Relaxed surfaces of Ba3Ag4 (R-3)

Miller indices refer to the conventional cell with roughly a = 15.4 Å, c = 6.6 Å. A slab's termination, or an adsorbate's site, needn't be the most stable one. Unless it was free, the lattice is the bulk crystal's, which may come from another functional.

A (10-11) slab (32 Ag and 24 Ba atoms), relaxed in r2SCAN+rVV10 with the first 18 atoms held:
56
Lattice="9.1179 0 0 -1.5413 16.5873 0 0 0 27.4672" pbc="T T F"
Ag 4.985 1.465 11.636
Ag -0.345 9.759 11.636
Ag 2.515 3.395 12.599
Ag 6.303 11.689 12.599
Ba 1.353 6.847 13.084
Ba 5.141 15.141 13.084
Ba 2.328 0.036 13.734
Ba 6.116 8.329 13.734
Ag 7.192 5.339 13.997
Ag 1.862 13.632 13.997
Ag 8.347 1.199 14.319
Ag 3.018 9.493 14.319
Ag 4.173 5.353 14.641
Ag -1.157 13.647 14.641
Ba 5.249 2.363 14.904
Ba -0.081 10.656 14.904
Ba 0.895 3.845 15.553
Ba 4.683 12.138 15.553
Ba 2.346 13.365 7.917
Ag 4.369 7.567 8.442
Ag 8.636 3.573 8.652
Ag 3.161 10.094 8.667
Ba 0.971 7.584 8.751
Ba 5.747 16.5 8.933
Ag 5.979 2.884 9.219
Ag 0.578 10.902 9.276
Ag 0.172 15.628 9.269
Ba 2.617 2.009 9.377
Ba 6.317 10.145 9.519
Ag 5.015 13.399 10.235
Ag 1.321 4.875 10.419
Ag 2.677 15.267 10.727
Ag 3.607 8.41 11.017
Ba 4.766 5.333 11.074
Ag 7.852 6.808 11.243
Ba -0.554 13.413 11.291
Ag 0.159 0.139 11.428
Ba 2.879 11.459 11.714
Ba 8.105 3.155 11.759
Ag -0.401 7.357 16.035
Ag 3.358 15.673 16.028
Ag 2.642 1 16.839
Ba 3.194 7.525 16.962
Ag 6.437 9.271 16.978
Ba 6.984 15.841 17.04
Ag 7.556 2.321 17.148
Ag 2.353 10.598 17.199
Ag 3.512 3.859 17.404
Ag 7.312 12.089 17.435
Ba 6.549 5.484 17.495
Ba 1.218 13.699 17.487
Ag 0.749 5.779 18.231
Ag 4.415 14.208 18.222
Ba 5.015 1.008 18.943
Ba -0.133 9.18 18.945
Ba 4.842 11.067 19.455

A (10-11) slab (48 Ag and 36 Ba atoms), relaxed in r2SCAN+rVV10 with the first 20 atoms held:
84
Lattice="9.1179 0 0 -1.5413 16.5873 0 0 0 33.3009" pbc="T T F"
Ag 4.173 5.353 14.641
Ag -1.157 13.647 14.641
Ba 5.249 2.363 14.904
Ba -0.081 10.656 14.904
Ba 0.895 3.845 15.553
Ba 4.683 12.138 15.553
Ag -0.268 7.297 16.039
Ag 3.521 15.591 16.039
Ag 2.592 0.933 17.002
Ag 6.38 9.227 17.002
Ba 3.247 7.558 17.057
Ba 7.035 15.851 17.057
Ag 7.577 2.398 17.236
Ag 2.247 10.692 17.236
Ba 6.577 5.533 17.414
Ba 1.247 13.827 17.414
Ag 3.444 3.863 17.469
Ag 7.232 12.157 17.469
Ag 0.973 5.793 18.432
Ag 4.762 14.087 18.432
Ba 2.137 13.352 7.897
Ag 4.4 7.619 8.091
Ag 3.127 10.137 8.55
Ba 0.993 7.56 8.68
Ba 5.639 16.313 8.956
Ag 6.079 2.815 9.178
Ag 8.114 4.713 9.165
Ag 0.532 10.829 9.334
Ba 2.596 2.044 9.411
Ba 6.303 10.18 9.377
Ag 0.051 15.665 9.35
Ag 4.854 13.276 10.221
Ag 1.417 4.943 10.598
Ag 2.628 15.294 10.582
Ag 3.694 8.32 10.675
Ba 4.933 5.337 10.858
Ag 8.01 6.655 11.277
Ba -0.619 13.348 11.321
Ag 0.054 0.043 11.531
Ag 5.05 1.409 11.463
Ag -0.46 9.492 11.592
Ba 2.799 11.276 11.739
Ba 8.162 3.088 11.889
Ag 6.14 11.67 12.529
Ag 2.795 3.464 12.631
Ba 4.983 15.114 13.011
Ba 1.57 7.066 13.108
Ba 5.926 8.387 13.549
Ba 2.514 0.013 13.585
Ag 7.249 5.498 13.998
Ag 1.79 13.525 14.135
Ag 8.45 0.992 14.337
Ag 2.966 9.646 14.671
Ba 5.122 0.881 18.932
Ba -0.222 9.191 18.914
Ba 0.984 2.425 19.531
Ba 4.537 10.687 19.577
Ag 7.025 3.335 19.823
Ag 5.648 7.731 19.959
Ag 0.287 15.985 19.97
Ag 1.435 11.85 20.151
Ag 2.544 7.558 20.473
Ag 6.488 16.208 20.631
Ba 7.42 13.102 20.723
Ba 4.091 4.74 20.866
Ba 3.153 14.546 21.305
Ba 8.389 6.01 21.413
Ag 7.121 9.656 21.834
Ag 3.445 1.481 21.939
Ag 1.278 3.322 22.661
Ba 1.379 9.747 22.758
Ag 4.759 11.727 22.759
Ba 7.026 1.989 22.887
Ag 0.822 12.919 22.877
Ag 2.021 6.108 23.115
Ag 5.66 14.738 23.285
Ba 4.773 8.1 23.357
Ba -0.268 16.098 23.392
Ag 6.307 5.257 23.886
Ag 3.114 16.55 23.995
Ag 7.941 7.877 24.076
Ba 7.352 11.64 24.665
Ba 3.517 3.444 24.891
Ba 3.209 13.379 25.22

A (40-41) slab (64 Ag and 48 Ba atoms), relaxed in r2SCAN+rVV10 with the first 46 atoms held:
112
Lattice="12.3855 0 0 -5.7686 24.09 0 0 0 27.7474" pbc="T T F"
Ag -0.642 6.857 11.981
Ag -3.527 18.902 11.981
Ba 1.757 9.471 12.11
Ba -1.127 21.516 12.11
Ba 5.238 2.032 12.203
Ag 8.876 10.926 12.159
Ba 2.354 14.077 12.203
Ag 5.992 22.971 12.159
Ag 5.578 5.37 12.395
Ag 2.693 17.415 12.395
Ba 5.917 8.708 12.588
Ag -0.605 11.86 12.631
Ba 3.033 20.753 12.588
Ag -3.489 23.905 12.631
Ba 9.398 1.269 12.68
Ba 6.514 13.314 12.68
Ag -0.588 3.883 12.809
Ag -3.472 15.928 12.809
Ba 8.745 5.39 13.519
Ba 5.861 17.435 13.519
Ag 2.365 2.872 13.814
Ag -0.519 14.917 13.814
Ag 3.308 7.16 13.874
Ag 4.252 11.448 13.933
Ag 0.424 19.205 13.874
Ag 1.367 23.493 13.933
Ba -2.128 8.93 14.228
Ba -5.012 20.975 14.228
Ag 7.205 10.437 14.938
Ag 4.32 22.482 14.938
Ba 0.103 1.006 15.068
Ag 7.222 2.461 15.116
Ba -2.781 13.051 15.068
Ag 4.338 14.506 15.116
Ba 0.7 5.612 15.16
Ba -2.185 17.657 15.16
Ag 1.039 8.95 15.352
Ag -1.845 20.995 15.352
Ba 4.263 0.243 15.545
Ba 1.379 12.288 15.545
Ag 10.126 3.395 15.588
Ba 4.86 4.849 15.637
Ag 7.242 15.44 15.588
Ba 1.976 16.894 15.637
Ag 7.259 7.463 15.766
Ag 4.375 19.508 15.766
Ag 8.937 12.495 7.868
Ba 3.747 13.336 8.331
Ba 6.507 1.23 8.372
Ag 8.565 7.693 8.417
Ag 5.772 19.802 8.361
Ba 5.803 5.898 9.094
Ba 6.936 10.435 9.243
Ba 3.047 17.971 9.159
Ba 4.105 22.576 9.179
Ba -1.318 9.871 9.296
Ag 3.771 2.89 9.358
Ag 6.928 13.882 9.359
Ag 0.972 14.936 9.352
Ba 7.668 17.22 9.424
Ag -1.54 19.585 9.413
Ag 9.59 1.921 9.483
Ba 10.47 5.213 9.477
Ag 1.099 7.528 9.512
Ba -4.096 21.646 9.602
Ag 3.797 8.695 9.726
Ag 1.031 20.836 9.707
Ag 3.747 0.125 10.118
Ag 1.009 12.144 10.11
Ba 0.664 1.652 10.486
Ba -2.116 13.721 10.533
Ag 4.947 15.58 10.578
Ag 7.667 3.645 10.663
Ag 4.115 11.334 10.964
Ag 1.311 23.39 10.998
Ag 6.033 19.929 11.147
Ag 9.024 8.025 11.164
Ba 2.373 5.253 11.392
Ba -0.498 17.315 11.396
Ba 4.23 9.05 16.351
Ba 1.359 21.112 16.355
Ag 10.085 6.436 16.6
Ag 7.094 18.341 16.583
Ag 2.422 2.975 16.749
Ag -0.382 15.031 16.783
Ag -3.935 22.72 17.085
Ag -1.215 10.785 17.169
Ba 5.849 12.644 17.214
Ba 8.838 0.624 17.261
Ag 5.754 2.15 17.629
Ag 2.724 14.221 17.637
Ag 2.702 5.529 18.041
Ag -0.065 17.67 18.022
Ba 7.829 4.719 18.145
Ag 2.633 18.838 18.236
Ag 12.297 0.355 18.264
Ag 5.273 6.78 18.335
Ba 8.45 9.145 18.324
Ba 5.648 21.152 18.27
Ag 2.761 11.429 18.396
Ag 9.19 12.484 18.388
Ag -0.039 23.476 18.389
Ba -3.203 15.93 18.504
Ba 5.051 16.495 18.451
Ba -0.372 3.789 18.568
Ba 0.685 8.394 18.588
Ba -2.07 20.467 18.653
Ag 7.554 18.672 19.33
Ba 2.994 1.045 19.376
Ag 10.346 6.564 19.387
Ba -0.015 13.029 19.416
Ag 7.181 13.87 19.88

A (02-21) slab (24 Ag and 18 Ba atoms), relaxed in r2SCAN+rVV10 with the first 16 atoms held:
42
Lattice="9.8585 0 0 -2.0783 9.6369 0 0 0 29.3555" pbc="T T F"
Ba 2.951 6.803 12.169
Ag 2.851 3.531 12.543
Ba 2.751 0.259 12.918
Ba 6.028 2.96 13.202
Ag 4.205 9.483 13.843
Ag 9.243 1.253 13.983
Ba 6.93 7.225 14.134
Ag 0.169 6.5 14.355
Ag 4.276 5.297 14.865
Ag 8.383 4.094 15.375
Ba 1.623 3.369 15.596
Ag -0.69 9.341 15.748
Ag 4.348 1.111 15.888
Ba 2.525 7.634 16.528
Ba 7.88 0.698 16.812
Ag 5.702 7.063 17.187
Ba 2.717 9.338 8.104
Ba 8.015 6.008 8.334
Ba 3.8 4.058 9.211
Ag 4.809 7.161 9.381
Ag 1.258 6.427 9.469
Ag -0.125 8.838 9.535
Ag 6.806 2.878 9.923
Ag 1.845 1.803 10.307
Ba 6.633 9.605 10.662
Ag 5.535 0.556 11.081
Ag 6.444 5.648 11.088
Ag -0.809 7.07 11.514
Ba -0.292 3.957 11.826
Ba 5.526 3.778 17.493
Ba -0.962 6.543 17.781
Ag -0.643 3.409 18.602
Ag 5.063 0.464 18.746
Ag 2.163 4.791 18.75
Ba 1.923 1.161 19.2
Ag 6.961 8.733 19.4
Ag 1.519 7.794 19.697
Ag 7.16 4.738 20.16
Ag 4.196 3.492 20.404
Ba 4.543 6.814 20.371
Ba 7.226 1.625 20.963
Ba 0.448 5.065 21.433

A (31-42) slab (40 Ag and 30 Ba atoms), relaxed in r2SCAN+rVV10 with the first 20 atoms held:
70
Lattice="9.1179 0 0 -3.0825 19.8618 0 0 0 27.3687" pbc="T T F"
Ba 0.895 4.894 11.651
Ba 3.247 8.885 11.998
Ag 0.321 17.799 12.161
Ag -2.698 18.002 12.772
Ba 6.577 7.055 12.934
Ba -0.189 11.045 13.282
Ag 5.062 0.409 13.538
Ag 3.444 5.475 13.478
Ba 4.575 12.653 13.467
Ag 7.577 4.006 13.684
Ag 1.476 13.937 13.684
Ag 0.973 7.603 13.831
Ag 2.592 2.537 13.891
Ba -1.622 15.221 13.902
Ba 3.142 16.828 14.087
Ba 8.576 0.957 14.434
Ag 5.651 9.872 14.597
Ag 2.632 10.074 15.208
Ba -0.294 18.989 15.37
Ba 5.141 3.118 15.717
Ag 3.552 19.142 7.897
Ba 7.984 2.537 8.253
Ba 1.397 6.928 8.323
Ag -1.367 14.177 8.482
Ba 5.843 8.244 8.7
Ag 4.742 1.231 8.803
Ag 2.944 10.062 9.013
Ba -0.185 11.151 9.048
Ba 4.615 13.051 8.974
Ag 3.58 16.55 8.976
Ag 2.929 3.588 9.086
Ba -2.282 17.253 9.131
Ag 1.084 18.271 9.237
Ag 7.396 5.655 9.875
Ag 3.998 6.006 10.359
Ba 1.126 15.057 10.583
Ag -0.335 8.272 10.908
Ba 3.631 19.143 11.016
Ba 2.216 0.766 11.054
Ag 2.235 11.987 11.129
Ag -2.054 13.357 11.102
Ag 6.343 10.45 11.298
Ag 4.998 15.603 11.356
Ag 8.245 2.246 11.506
Ba 5.179 3.298 11.517
Ba 0.857 4.714 15.852
Ag 6.909 5.766 15.862
Ag 7.073 12.271 16.013
Ag 5.728 17.424 16.071
Ag 0.718 15.887 16.239
Ba 3.82 7.246 16.315
Ag 5.007 14.517 16.266
Ba -0.678 8.731 16.352
Ag 3.287 19.602 16.461
Ba 1.827 12.817 16.785
Ag 2.038 2.006 17.01
Ag 7.758 2.357 17.494
Ag 1.869 9.603 18.131
Ba 5.234 10.621 18.237
Ag 3.107 4.424 18.283
Ba 3.138 16.723 18.321
Ag -0.627 11.324 18.392
Ba -1.662 14.823 18.394
Ag 0.009 17.812 18.356
Ag 1.294 6.781 18.565
Ba -2.89 19.63 18.669
Ag 4.32 13.696 18.887
Ba 4.638 1.084 19.046
Ba 7.169 5.475 19.116
Ag -0.599 8.732 19.472
